Relaxed structures from a DFT study of C on Al's site in AlN (P63mc)

They can include metastable forms, forms that only their symmetry keeps from distorting, and reference structures, such as a clean host or a free molecule. Many lattices were held, and may come from another functional. Learned potentials proposed many of the starting structures, and made any amorphous part.

A supercell with the defect (79 Al, 1 C and 80 N atoms, charge -1), relaxed in r2SCAN:
160
Lattice="-12.4285 0 0 6.2142 -5.3817 9.9579 -1.5536 13.4542 0" pbc="T T T"
Al -12.435 1.781 -0.001
Al -3.116 1.763 0
Al -7.811 4.519 0.005
Al -10.968 4.556 0.015
Al -6.273 7.183 0.003
Al -1.529 9.747 0.015
Al -7.74 9.889 0
Al -4.654 9.857 0.001
Al -12.41 12.511 0.004
Al -9.334 12.538 -0.001
Al -3.085 12.516 0
Al -6.21 12.556 0.002
Al -9.441 7.289 0.067
Al -10.829 9.721 0.062
C -11.612 7.644 0.291
N -12.282 7.258 1.669
N -10.871 -0.9 1.906
N -7.758 -0.886 1.9
N -4.654 -0.895 1.901
N -1.546 -0.909 1.902
N -9.33 1.803 1.897
N -6.217 1.794 1.893
N -3.108 1.784 1.901
N -0.003 1.788 1.899
N -10.882 4.508 1.907
N -7.769 4.488 1.905
N -4.662 4.482 1.891
N -1.548 4.471 1.878
N -6.206 7.181 1.91
N -3.113 7.188 1.878
N -1.534 9.847 1.91
N -7.75 9.878 1.908
N -4.654 9.87 1.906
N -9.27 7.189 1.959
N -10.835 9.903 1.953
Al -1.496 6.312 2.273
Al -10.88 0.896 2.488
Al -7.773 0.905 2.483
Al -4.664 0.899 2.49
Al -1.555 0.891 2.489
Al -9.326 3.599 2.486
Al -6.215 3.588 2.483
Al -3.104 3.591 2.475
Al -0.003 3.589 2.477
Al -10.831 6.302 2.482
Al -7.743 6.275 2.509
Al -4.647 6.277 2.478
Al -9.296 8.982 2.525
Al -6.204 8.97 2.499
Al -3.102 8.963 2.485
Al 0.046 8.994 2.481
Al -1.546 11.649 2.489
Al -10.862 11.681 2.502
Al -7.761 11.669 2.498
Al -4.659 11.661 2.498
N -1.509 6.308 4.267
N -9.325 -1.786 4.399
N -6.209 -1.789 4.399
N -3.114 -1.788 4.403
N -0.005 -1.795 4.392
N -7.781 0.896 4.376
N -4.67 0.901 4.386
N -1.564 0.897 4.39
N 1.541 0.897 4.386
N -9.317 3.593 4.388
N -6.213 3.581 4.381
N -3.104 3.592 4.38
N 0.008 3.586 4.374
N -7.749 6.266 4.415
N -4.648 6.271 4.384
N 1.559 6.288 4.379
N -9.305 8.974 4.418
N -6.207 8.967 4.402
N -3.107 8.973 4.388
N 0.009 8.966 4.377
Al -1.541 4.514 4.917
Al -3.079 7.165 4.935
Al -7.771 -0.892 4.989
Al -4.666 -0.881 5.002
Al -1.558 -0.892 4.99
Al 1.549 -0.894 4.986
Al -9.331 1.793 4.981
Al -6.232 1.787 4.979
Al -3.12 1.798 4.985
Al -0.012 1.796 4.981
Al -7.755 4.469 4.999
Al -4.664 4.475 4.981
Al 1.555 4.486 4.97
Al -9.305 7.171 4.984
Al -6.195 7.168 4.992
Al 0.006 7.177 4.968
Al -7.756 9.872 4.997
Al -4.658 9.869 4.989
Al -1.55 9.863 4.974
Al 1.561 9.871 4.98
N -1.543 4.505 6.825
N -6.208 -3.592 6.892
N -3.113 -3.579 6.891
N -0.005 -3.592 6.876
N 3.105 -3.601 6.877
N -7.779 -0.917 6.868
N -4.677 -0.869 6.912
N -1.571 -0.888 6.891
N 1.537 -0.901 6.883
N -6.26 1.769 6.858
N -3.146 1.796 6.884
N -0.032 1.796 6.879
N 3.076 1.792 6.863
N -7.747 4.452 6.91
N -4.677 4.456 6.883
N 1.557 4.485 6.869
N -9.307 7.157 6.887
N -6.202 7.162 6.893
N -3.103 7.161 6.856
N 0.004 7.173 6.867
Al -3.089 3.601 7.448
Al -6.232 -1.79 7.481
Al -3.13 -1.776 7.487
Al -0.019 -1.792 7.475
Al 3.097 -1.799 7.476
Al -7.805 0.88 7.537
Al -4.73 0.938 7.513
Al -1.595 0.913 7.497
Al 1.53 0.898 7.478
Al -6.21 3.509 7.513
Al -0.006 3.594 7.456
Al 3.104 3.569 7.473
Al -7.752 6.247 7.483
Al -4.653 6.244 7.486
Al -1.55 6.278 7.463
Al 1.557 6.272 7.468
Al -6.213 8.957 7.48
Al -3.114 8.959 7.463
Al -0.003 8.966 7.468
Al 3.109 8.958 7.47
N 4.451 0.779 9.333
N -3.024 3.638 9.319
N -4.666 -4.512 9.377
N -1.578 -4.488 9.365
N 1.537 -4.497 9.365
N 4.663 -4.52 9.371
N 3.06 -1.855 9.367
N -6.241 -1.813 9.373
N -0.044 -1.792 9.372
N -3.171 -1.747 9.385
N -1.642 0.933 9.394
N 1.463 0.894 9.368
N -4.818 1.024 9.433
N -6.171 3.391 9.436
N 0.006 3.599 9.361
N 3.092 3.572 9.367
N -7.741 6.198 9.384
N -4.654 6.211 9.387
N -1.545 6.295 9.362
N 1.557 6.272 9.368
Al 1.533 -0.901 9.944
Al 4.613 -0.903 9.925
Al 3.071 1.757 9.924
Al -3.132 -3.569 9.955
Al -0.018 -3.589 9.952
